Relaxed crystal structures

Ag2MgO4 (I41/a), relaxed in r2SCAN:
{"group": "I4_1/a", "origin": 2, "cell": {"a": 5.628, "c": 10.068}, "sites": [["Mg", "4b", 0, 0.25, 0.625], ["Ag", "8c", 0, 0, 0], ["O", "16f", 0.3155, 0.0748, 0.08]]}

Tl2CdO4 (Fd-3m), relaxed in r2SCAN:
{"group": "Fd-3m", "origin": 2, "cell": {"a": 9.484}, "sites": [["Cd", "8a", 0.125, 0.125, 0.125], ["Tl", "16d", 0.5, 0.5, 0.5], ["O", "32e", 0.2598, 0.2598, 0.2598]]}

MgPd3O4 (P-43n), relaxed in r2SCAN:
{"group": "P-43n", "cell": {"a": 5.674}, "sites": [["Mg", "2a", 0, 0, 0], ["Pd", "6c", 0.25, 0.5, 0], ["O", "8e", 0.2101, 0.2101, 0.2101]]}

MgAu2O4 (P-42c), relaxed in r2SCAN:
{"group": "P-42c", "cell": {"a": 5.877, "c": 5.505}, "sites": [["Mg", "2d", 0, 0.5, 0.25], ["Au", "4h", 0.5, 0.2608, 0.25], ["O", "8n", 0.6985, 0.2185, 0.9539]]}

La2MgO4 (I4/mmm), relaxed in r2SCAN:
{"group": "I4/mmm", "cell": {"a": 4.074, "c": 12.375}, "sites": [["Mg", "2a", 0, 0, 0], ["La", "4e", 0, 0, 0.3525], ["O", "4c", 0, 0.5, 0], ["O", "4d", 0, 0.5, 0.25]]}

MgTi2O4 (Fd-3m), relaxed in r2SCAN:
{"group": "Fd-3m", "origin": 2, "cell": {"a": 8.482}, "sites": [["Mg", "8a", 0.125, 0.125, 0.125], ["Ti", "16d", 0.5, 0.5, 0.5], ["O", "32e", 0.2581, 0.2581, 0.2581]]}

MgIn2O4 (Fd-3m), relaxed in PBEsol:
{"group": "Fd-3m", "origin": 2, "cell": {"a": 8.95}, "sites": [["Mg", "8a", 0.125, 0.125, 0.125], ["In", "16d", 0.5, 0.5, 0.5], ["O", "32e", 0.2561, 0.2561, 0.2561]]}
